Relaxed surfaces of MgB4O7 (P6122)

Miller indices refer to the conventional cell with roughly a = 4.3 Å, c = 34.9 Å. A slab's termination, or an adsorbate's site, needn't be the most stable one. Unless it was free, the lattice is the bulk crystal's, which may come from another functional.

A (0001) slab (24 B, 6 Mg and 42 O atoms), relaxed in r2SCAN:
72
Lattice="4.2682 0 0 -2.1341 3.6964 0 0 0 48.068" pbc="T T F"
O -0.438 1.902 7.285
B 2.54 1.716 7.672
O 1.967 0.512 7.958
O 1.746 2.815 7.979
B 0.305 2.828 8.096
Mg 0.54 0.323 9.446
O -0.126 2.432 9.512
O 1.59 1.49 10.78
B 0.609 2.54 10.778
O 3.427 0.093 10.968
B 2.736 1.174 11.598
O -0.524 2.343 11.807
O 2.294 0.718 12.974
B -0.348 2.953 13.176
O -1.627 3.008 13.813
B 1.893 1.8 14
O 0.503 2.118 13.972
Mg 0.004 0.648 15.302
O 2.14 1.113 15.297
B 2.378 1.795 16.599
O -0.498 2.104 16.644
O 1.63 3.002 16.784
B 0.353 2.951 17.427
O 1.966 0.709 17.615
O 0.545 2.353 18.807
B 1.545 1.174 18.996
O 0.862 0.094 19.638
O 2.703 1.487 19.78
B -0.6 2.537 19.823
Mg 3.716 0.323 21.122
O 0.112 2.404 21.123
B -0.359 2.953 22.422
O 2.202 0.618 22.464
O 2.488 2.909 22.607
B 1.895 1.777 23.249
O 0.374 2.054 23.439
O 2.508 1.643 24.629
B -0.24 1.919 24.819
O 0.354 0.788 25.461
B 1.775 0.743 25.646
O 0.068 3.079 25.604
O 2.246 1.293 26.946
Mg 1.582 3.374 26.946
B 1.534 1.159 28.245
O 0.569 2.209 28.288
O -1.272 3.603 28.43
B -0.589 2.523 29.072
O 2.68 1.344 29.261
O -0.168 2.987 30.453
B 2.487 0.745 30.641
O 3.764 0.694 31.284
O 1.636 1.592 31.425
B 0.244 1.902 31.469
O 0.006 2.583 32.771
Mg 2.138 3.049 32.766
O 2.637 1.578 34.096
B -0.241 1.896 34.068
O 0.507 0.688 34.255
B 1.786 0.743 34.892
O 0.16 2.978 35.094
O 1.61 1.353 36.261
B 0.602 2.522 36.47
O 1.293 3.603 37.1
B 2.743 1.156 37.29
O -0.544 2.206 37.288
O 2.008 1.264 38.556
Mg -1.594 3.374 38.622
B 2.44 0.869 39.972
O -0.389 0.881 40.089
O -0.167 3.185 40.11
B 0.406 1.981 40.396
O 1.696 1.794 40.783
